Relaxed point defects in Ti4BN2 (Cmcm)

Each is one defect in a periodic cell, named by the atoms that it adds and removes. Nearby atoms may have rearranged, and its site needn't be the most stable one. Unless it was free, the lattice is the bulk crystal's, which may come from another functional.

Hf in place of one Ti atom (B14HfN28Ti55), relaxed in r2SCAN:
98
Lattice="0 -9.8793 0 0 0 10.212 -10.6642 4.9397 0" pbc="T T T"
Ti -7.593 -4.94 0
Ti -4.573 -4.94 0
Ti -1.527 -4.94 0
Ti -9.137 0 0
Ti -6.091 0 0
Ti -3.071 0 0
Hf 0 0 0
N -6.091 -6.284 0.648
N -3.055 -6.277 0.645
N 0 -6.273 0.644
N -7.609 -1.337 0.645
N -4.574 -1.345 0.648
N -1.561 -1.376 0.663
N -9.104 3.564 0.663
Ti -4.571 -7.605 1.184
Ti -1.534 -7.585 1.181
Ti -6.093 -2.665 1.184
Ti -3.061 -2.679 1.188
Ti 0 -2.7 1.196
Ti -9.13 -2.645 1.181
Ti -7.603 2.26 1.188
B 0 -8.839 2.529
Ti -9.128 -5.525 2.565
Ti -6.094 -5.515 2.557
Ti -3.052 -5.512 2.557
Ti 0 -5.511 2.555
B -7.615 -3.889 2.553
B -4.573 -3.892 2.565
B -1.527 -3.894 2.564
Ti -7.612 -0.573 2.557
Ti -4.571 -0.576 2.557
Ti -1.536 -0.585 2.565
B -9.138 1.046 2.564
B -6.091 1.047 2.565
B -3.049 1.05 2.553
Ti -4.571 -7.607 3.924
Ti -1.524 -7.606 3.919
Ti -9.141 -2.666 3.919
Ti -6.093 -2.667 3.924
Ti -3.049 -2.67 3.927
Ti 0 -2.67 3.93
Ti -7.615 2.27 3.927
N -6.094 -6.282 4.462
N -3.047 -6.282 4.459
N 0 -6.282 4.457
N -7.617 -1.342 4.459
N -4.571 -1.343 4.462
N -1.524 -1.345 4.467
N -9.14 3.595 4.467
Ti -7.616 -4.94 5.106
Ti -4.572 -4.94 5.106
Ti -1.525 -4.94 5.106
Ti -9.139 0 5.106
Ti -6.092 0 5.106
Ti -3.048 0 5.106
Ti 0 0 5.106
N -1.524 -8.535 5.745
N -9.14 -3.595 5.745
N -6.094 -3.597 5.75
N -4.571 1.343 5.75
N -3.047 -3.597 5.753
N 0 -3.597 5.755
N -7.617 1.342 5.753
Ti -3.049 -7.21 6.285
Ti 0 -7.209 6.282
Ti -7.615 -2.27 6.285
Ti -4.571 -2.273 6.288
Ti -1.524 -2.274 6.293
Ti -9.141 2.666 6.293
Ti -6.093 2.667 6.288
B -4.573 -5.987 7.647
B -1.527 -5.985 7.648
Ti -9.128 -4.354 7.647
B -9.138 -1.046 7.648
B -6.091 -1.047 7.647
Ti -1.536 0.585 7.647
B -7.615 -5.99 7.659
Ti -6.094 -4.364 7.655
Ti -3.052 -4.367 7.655
Ti 0 -4.369 7.657
B -3.049 -1.05 7.659
B 0 -1.04 7.682
Ti -7.612 0.573 7.655
Ti -4.571 0.576 7.655
Ti -3.061 -7.2 9.024
Ti 0 -7.179 9.016
Ti -7.603 -2.26 9.024
Ti -4.571 -2.274 9.028
Ti -1.534 -2.294 9.03
Ti -9.13 2.645 9.03
Ti -6.093 2.665 9.028
N -1.561 -8.504 9.549
N -9.104 -3.564 9.549
N -6.091 -3.595 9.564
N -3.055 -3.602 9.567
N 0 -3.606 9.568
N -7.609 1.337 9.567
N -4.574 1.345 9.564
